Relaxed structures: Ra2YOsO6

In Ra2YOsO6, one Ra atom in 8 was replaced by K, Cs or Ba. All runs used one cell of 40 atoms, in which the atoms and the lattice relaxed.

Ra2YOsO6 (Fm-3m), spin-polarized, not the ground state, relaxed in r2SCAN:
{"group": "Fm-3m", "cell": {"a": 8.461}, "sites": [["O", "24e", 0, 0, 0.2659], ["Os", "4b", 0, 0, 0.5], ["Ra", "8c", 0.25, 0.25, 0.25], ["Y", "4a", 0, 0, 0]]}

Ra2YOsO6 (Fm-3m), spin-polarized, not the ground state, relaxed in PBEsol:
{"group": "Fm-3m", "cell": {"a": 8.396}, "sites": [["O", "24e", 0, 0, 0.2655], ["Os", "4b", 0, 0, 0.5], ["Ra", "8c", 0.25, 0.25, 0.25], ["Y", "4a", 0, 0, 0]]}

Ra2YOsO6 (Fm-3m), spin-polarized, not the ground state, relaxed in r2SCAN+D3(BJ)-ATM:
{"group": "Fm-3m", "cell": {"a": 8.443}, "sites": [["O", "24e", 0, 0, 0.2658], ["Os", "4b", 0, 0, 0.5], ["Ra", "8c", 0.25, 0.25, 0.25], ["Y", "4a", 0, 0, 0]]}

Ra2YOsO6 (Fm-3m), spin-polarized, not the ground state, relaxed in HISS:
{"group": "Fm-3m", "cell": {"a": 8.405}, "sites": [["O", "24e", 0, 0, 0.2668], ["Os", "4b", 0, 0, 0.5], ["Ra", "8c", 0.25, 0.25, 0.25], ["Y", "4a", 0, 0, 0]]}

K substituting for Ra in Ra2YOsO6 (Fm-3m), 1 in 8, spin-polarized, not the ground state, relaxed in r2SCAN:
{"group": "P-43m", "cell": {"a": 8.434}, "sites": [["K", "1b", 0.5, 0.5, 0.5], ["O", "12i", 0.0155, 0.2498, 0.2498], ["O", "12i", 0.2476, 0.2476, 0.4819], ["Os", "4e", 0.25, 0.25, 0.25], ["Ra", "1a", 0, 0, 0], ["Ra", "3c", 0, 0.5, 0.5], ["Ra", "3d", 0, 0, 0.5], ["Y", "4e", 0.2533, 0.2533, 0.7467]]}

K substituting for Ra in Ra2YOsO6 (Fm-3m), 1 in 8, spin-polarized, not the ground state, relaxed in PBEsol:
{"group": "P-43m", "cell": {"a": 8.372}, "sites": [["K", "1b", 0.5, 0.5, 0.5], ["O", "12i", 0.0148, 0.2498, 0.2498], ["O", "12i", 0.2473, 0.2473, 0.4821], ["Os", "4e", 0.2495, 0.2495, 0.2495], ["Ra", "1a", 0, 0, 0], ["Ra", "3c", 0, 0.5, 0.5], ["Ra", "3d", 0, 0, 0.5], ["Y", "4e", 0.2532, 0.2532, 0.7468]]}

K substituting for Ra in Ra2YOsO6 (Fm-3m), 1 in 8, spin-polarized, not the ground state, relaxed in r2SCAN+D3(BJ)-ATM:
{"group": "P-43m", "cell": {"a": 8.416}, "sites": [["K", "1b", 0.5, 0.5, 0.5], ["O", "12i", 0.0154, 0.2498, 0.2498], ["O", "12i", 0.2476, 0.2476, 0.4821], ["Os", "4e", 0.25, 0.25, 0.25], ["Ra", "1a", 0, 0, 0], ["Ra", "3c", 0, 0.5, 0.5], ["Ra", "3d", 0, 0, 0.5], ["Y", "4e", 0.2533, 0.2533, 0.7467]]}

Cs substituting for Ra in Ra2YOsO6 (Fm-3m), 1 in 8, spin-polarized, not the ground state, relaxed in r2SCAN:
{"group": "P-43m", "cell": {"a": 8.457}, "sites": [["Cs", "1b", 0.5, 0.5, 0.5], ["O", "12i", 0.0147, 0.2488, 0.2488], ["O", "12i", 0.2441, 0.2441, 0.4806], ["Os", "4e", 0.2484, 0.2484, 0.2484], ["Ra", "1a", 0, 0, 0], ["Ra", "3c", 0, 0.5, 0.5], ["Ra", "3d", 0, 0, 0.5], ["Y", "4e", 0.2526, 0.2526, 0.7474]]}

Cs substituting for Ra in Ra2YOsO6 (Fm-3m), 1 in 8, spin-polarized, not the ground state, relaxed in PBEsol:
{"group": "P-43m", "cell": {"a": 8.393}, "sites": [["Cs", "1b", 0.5, 0.5, 0.5], ["O", "12i", 0.014, 0.249, 0.249], ["O", "12i", 0.244, 0.244, 0.4809], ["Os", "4e", 0.2481, 0.2481, 0.2481], ["Ra", "1a", 0, 0, 0], ["Ra", "3c", 0, 0.5, 0.5], ["Ra", "3d", 0, 0, 0.5], ["Y", "4e", 0.2527, 0.2527, 0.7473]]}

Cs substituting for Ra in Ra2YOsO6 (Fm-3m), 1 in 8, spin-polarized, not the ground state, relaxed in r2SCAN+D3(BJ)-ATM:
{"group": "P-43m", "cell": {"a": 8.44}, "sites": [["Cs", "1b", 0.5, 0.5, 0.5], ["O", "12i", 0.0146, 0.2488, 0.2488], ["O", "12i", 0.2441, 0.2441, 0.4808], ["Os", "4e", 0.2484, 0.2484, 0.2484], ["Ra", "1a", 0, 0, 0], ["Ra", "3c", 0, 0.5, 0.5], ["Ra", "3d", 0, 0, 0.5], ["Y", "4e", 0.2526, 0.2526, 0.7474]]}

Ba substituting for Ra in Ra2YOsO6 (Fm-3m), 1 in 8, spin-polarized, not the ground state, relaxed in r2SCAN:
{"group": "P-43m", "cell": {"a": 8.45}, "sites": [["Ba", "1b", 0.5, 0.5, 0.5], ["O", "12i", 0.0162, 0.2505, 0.2505], ["O", "12i", 0.2515, 0.2515, 0.4845], ["Os", "4e", 0.2507, 0.2507, 0.2507], ["Ra", "1a", 0, 0, 0], ["Ra", "3c", 0, 0.5, 0.5], ["Ra", "3d", 0, 0, 0.5], ["Y", "4e", 0.2504, 0.2504, 0.7496]]}

Ba substituting for Ra in Ra2YOsO6 (Fm-3m), 1 in 8, spin-polarized, not the ground state, relaxed in PBEsol:
{"group": "P-43m", "cell": {"a": 8.387}, "sites": [["Ba", "1b", 0.5, 0.5, 0.5], ["O", "12i", 0.0157, 0.2504, 0.2504], ["O", "12i", 0.2515, 0.2515, 0.4849], ["Os", "4e", 0.2506, 0.2506, 0.2506], ["Ra", "1a", 0, 0, 0], ["Ra", "3c", 0, 0.5, 0.5], ["Ra", "3d", 0, 0, 0.5], ["Y", "4e", 0.2504, 0.2504, 0.7496]]}

Ba substituting for Ra in Ra2YOsO6 (Fm-3m), 1 in 8, spin-polarized, not the ground state, relaxed in r2SCAN+D3(BJ)-ATM:
{"group": "P-43m", "cell": {"a": 8.432}, "sites": [["Ba", "1b", 0.5, 0.5, 0.5], ["O", "12i", 0.016, 0.2505, 0.2505], ["O", "12i", 0.2515, 0.2515, 0.4847], ["Os", "4e", 0.2507, 0.2507, 0.2507], ["Ra", "1a", 0, 0, 0], ["Ra", "3c", 0, 0.5, 0.5], ["Ra", "3d", 0, 0, 0.5], ["Y", "4e", 0.2504, 0.2504, 0.7496]]}

Ba substituting for Ra in Ra2YOsO6 (Fm-3m), 1 in 8, spin-polarized, not the ground state, relaxed in HISS:
{"group": "P-43m", "cell": {"a": 8.396}, "sites": [["Ba", "1b", 0.5, 0.5, 0.5], ["O", "12i", 0.017, 0.2504, 0.2504], ["O", "12i", 0.2515, 0.2515, 0.4836], ["Os", "4e", 0.2506, 0.2506, 0.2506], ["Ra", "1a", 0, 0, 0], ["Ra", "3c", 0, 0.5, 0.5], ["Ra", "3d", 0, 0, 0.5], ["Y", "4e", 0.2504, 0.2504, 0.7496]]}
